Relaxed structures: Mg2HgZn2Se5

Hydrostatic pressure was applied to Mg2HgZn2Se5. The atoms and the lattice relaxed at each pressure.

Mg2HgZn2Se5 (I-4m2), relaxed in LDA+U (VASP):
{"group": "I-4m2", "cell": {"a": 4.074, "c": 29.121}, "sites": [["Hg", "2a", 0, 0, 0], ["Mg", "4e", 0, 0, 0.1981], ["Se", "2c", 0, 0.5, 0.25], ["Se", "4f", 0, 0.5, 0.0564], ["Se", "4f", 0, 0.5, 0.6461], ["Zn", "4e", 0, 0, 0.399]]}

Mg2HgZn2Se5 (I-4m2), relaxed in r2SCAN+D4+SOC (our DFT code):
{"group": "I-4m2", "cell": {"a": 4.127, "c": 29.457}, "sites": [["Hg", "2a", 0, 0, 0], ["Mg", "4e", 0, 0, 0.1988], ["Se", "2c", 0, 0.5, 0.25], ["Se", "4f", 0, 0.5, 0.0559], ["Se", "4f", 0, 0.5, 0.6475], ["Zn", "4e", 0, 0, 0.3986]]}

Mg2HgZn2Se5 (I-4m2), at 0.5 GPa, relaxed in r2SCAN (our DFT code):
{"group": "I-4m2", "cell": {"a": 4.131, "c": 29.518}, "sites": [["Hg", "2a", 0, 0, 0], ["Mg", "4e", 0, 0, 0.1989], ["Se", "2c", 0, 0.5, 0.25], ["Se", "4f", 0, 0.5, 0.0563], ["Se", "4f", 0, 0.5, 0.6478], ["Zn", "4e", 0, 0, 0.3983]]}

Mg2HgZn2Se5 (I-4m2), at 0.5 GPa, relaxed in PBEsol (our DFT code):
{"group": "I-4m2", "cell": {"a": 4.113, "c": 29.372}, "sites": [["Hg", "2a", 0, 0, 0], ["Mg", "4e", 0, 0, 0.1985], ["Se", "2c", 0, 0.5, 0.25], ["Se", "4f", 0, 0.5, 0.0559], ["Se", "4f", 0, 0.5, 0.6469], ["Zn", "4e", 0, 0, 0.3989]]}

Mg2HgZn2Se5 (I-4m2), at 0.5 GPa, relaxed in LDA+U (VASP):
{"group": "I-4m2", "cell": {"a": 4.063, "c": 29.048}, "sites": [["Hg", "2a", 0, 0, 0], ["Mg", "4e", 0, 0, 0.1982], ["Se", "2c", 0, 0.5, 0.25], ["Se", "4f", 0, 0.5, 0.0565], ["Se", "4f", 0, 0.5, 0.6462], ["Zn", "4e", 0, 0, 0.399]]}

Mg2HgZn2Se5 (I-4m2), at 0.5 GPa, relaxed in r2SCAN+D4+SOC (our DFT code):
{"group": "I-4m2", "cell": {"a": 4.115, "c": 29.378}, "sites": [["Hg", "2a", 0, 0, 0], ["Mg", "4e", 0, 0, 0.1988], ["Se", "2c", 0, 0.5, 0.25], ["Se", "4f", 0, 0.5, 0.056], ["Se", "4f", 0, 0.5, 0.6476], ["Zn", "4e", 0, 0, 0.3986]]}

Mg2HgZn2Se5 (I-4m2), at 1 GPa, relaxed in r2SCAN (our DFT code):
{"group": "I-4m2", "cell": {"a": 4.119, "c": 29.44}, "sites": [["Hg", "2a", 0, 0, 0], ["Mg", "4e", 0, 0, 0.1989], ["Se", "2c", 0, 0.5, 0.25], ["Se", "4f", 0, 0.5, 0.0564], ["Se", "4f", 0, 0.5, 0.6478], ["Zn", "4e", 0, 0, 0.3983]]}

Mg2HgZn2Se5 (I-4m2), at 1 GPa, relaxed in PBEsol (our DFT code):
{"group": "I-4m2", "cell": {"a": 4.101, "c": 29.292}, "sites": [["Hg", "2a", 0, 0, 0], ["Mg", "4e", 0, 0, 0.1985], ["Se", "2c", 0, 0.5, 0.25], ["Se", "4f", 0, 0.5, 0.0559], ["Se", "4f", 0, 0.5, 0.647], ["Zn", "4e", 0, 0, 0.3988]]}

Mg2HgZn2Se5 (I-4m2), at 1 GPa, relaxed in LDA+U (VASP):
{"group": "I-4m2", "cell": {"a": 4.052, "c": 28.976}, "sites": [["Hg", "2a", 0, 0, 0], ["Mg", "4e", 0, 0, 0.1982], ["Se", "2c", 0, 0.5, 0.25], ["Se", "4f", 0, 0.5, 0.0565], ["Se", "4f", 0, 0.5, 0.6463], ["Zn", "4e", 0, 0, 0.3989]]}

Mg2HgZn2Se5 (I-4m2), at 1 GPa, relaxed in r2SCAN+D4+SOC (our DFT code):
{"group": "I-4m2", "cell": {"a": 4.103, "c": 29.302}, "sites": [["Hg", "2a", 0, 0, 0], ["Mg", "4e", 0, 0, 0.1988], ["Se", "2c", 0, 0.5, 0.25], ["Se", "4f", 0, 0.5, 0.056], ["Se", "4f", 0, 0.5, 0.6476], ["Zn", "4e", 0, 0, 0.3985]]}

Mg2HgZn2Se5 (I-4m2), at 1.5 GPa, relaxed in r2SCAN (our DFT code):
{"group": "I-4m2", "cell": {"a": 4.108, "c": 29.365}, "sites": [["Hg", "2a", 0, 0, 0], ["Mg", "4e", 0, 0, 0.1989], ["Se", "2c", 0, 0.5, 0.25], ["Se", "4f", 0, 0.5, 0.0564], ["Se", "4f", 0, 0.5, 0.6479], ["Zn", "4e", 0, 0, 0.3982]]}

Mg2HgZn2Se5 (I-4m2), at 1.5 GPa, relaxed in PBEsol (our DFT code):
{"group": "I-4m2", "cell": {"a": 4.089, "c": 29.216}, "sites": [["Hg", "2a", 0, 0, 0], ["Mg", "4e", 0, 0, 0.1985], ["Se", "2c", 0, 0.5, 0.25], ["Se", "4f", 0, 0.5, 0.056], ["Se", "4f", 0, 0.5, 0.647], ["Zn", "4e", 0, 0, 0.3988]]}

Mg2HgZn2Se5 (I-4m2), at 1.5 GPa, relaxed in LDA+U (VASP):
{"group": "I-4m2", "cell": {"a": 4.041, "c": 28.907}, "sites": [["Hg", "2a", 0, 0, 0], ["Mg", "4e", 0, 0, 0.1982], ["Se", "2c", 0, 0.5, 0.25], ["Se", "4f", 0, 0.5, 0.0566], ["Se", "4f", 0, 0.5, 0.6463], ["Zn", "4e", 0, 0, 0.3989]]}

Mg2HgZn2Se5 (I-4m2), at 1.5 GPa, relaxed in r2SCAN+D4+SOC (our DFT code):
{"group": "I-4m2", "cell": {"a": 4.092, "c": 29.229}, "sites": [["Hg", "2a", 0, 0, 0], ["Mg", "4e", 0, 0, 0.1988], ["Se", "2c", 0, 0.5, 0.25], ["Se", "4f", 0, 0.5, 0.0561], ["Se", "4f", 0, 0.5, 0.6477], ["Zn", "4e", 0, 0, 0.3985]]}

Mg2HgZn2Se5 (I-4m2), at 2 GPa, relaxed in r2SCAN (our DFT code):
{"group": "I-4m2", "cell": {"a": 4.096, "c": 29.294}, "sites": [["Hg", "2a", 0, 0, 0], ["Mg", "4e", 0, 0, 0.1989], ["Se", "2c", 0, 0.5, 0.25], ["Se", "4f", 0, 0.5, 0.0564], ["Se", "4f", 0, 0.5, 0.6479], ["Zn", "4e", 0, 0, 0.3982]]}

Mg2HgZn2Se5 (I-4m2), at 2 GPa, relaxed in PBEsol (our DFT code):
{"group": "I-4m2", "cell": {"a": 4.078, "c": 29.143}, "sites": [["Hg", "2a", 0, 0, 0], ["Mg", "4e", 0, 0, 0.1986], ["Se", "2c", 0, 0.5, 0.25], ["Se", "4f", 0, 0.5, 0.056], ["Se", "4f", 0, 0.5, 0.6471], ["Zn", "4e", 0, 0, 0.3987]]}

Mg2HgZn2Se5 (I-4m2), at 2 GPa, relaxed in LDA+U (VASP):
{"group": "I-4m2", "cell": {"a": 4.03, "c": 28.843}, "sites": [["Hg", "2a", 0, 0, 0], ["Mg", "4e", 0, 0, 0.1983], ["Se", "2c", 0, 0.5, 0.25], ["Se", "4f", 0, 0.5, 0.0566], ["Se", "4f", 0, 0.5, 0.6464], ["Zn", "4e", 0, 0, 0.3988]]}

Mg2HgZn2Se5 (I-4m2), at 2 GPa, relaxed in r2SCAN+D4+SOC (our DFT code):
{"group": "I-4m2", "cell": {"a": 4.081, "c": 29.159}, "sites": [["Hg", "2a", 0, 0, 0], ["Mg", "4e", 0, 0, 0.1988], ["Se", "2c", 0, 0.5, 0.25], ["Se", "4f", 0, 0.5, 0.0561], ["Se", "4f", 0, 0.5, 0.6477], ["Zn", "4e", 0, 0, 0.3985]]}
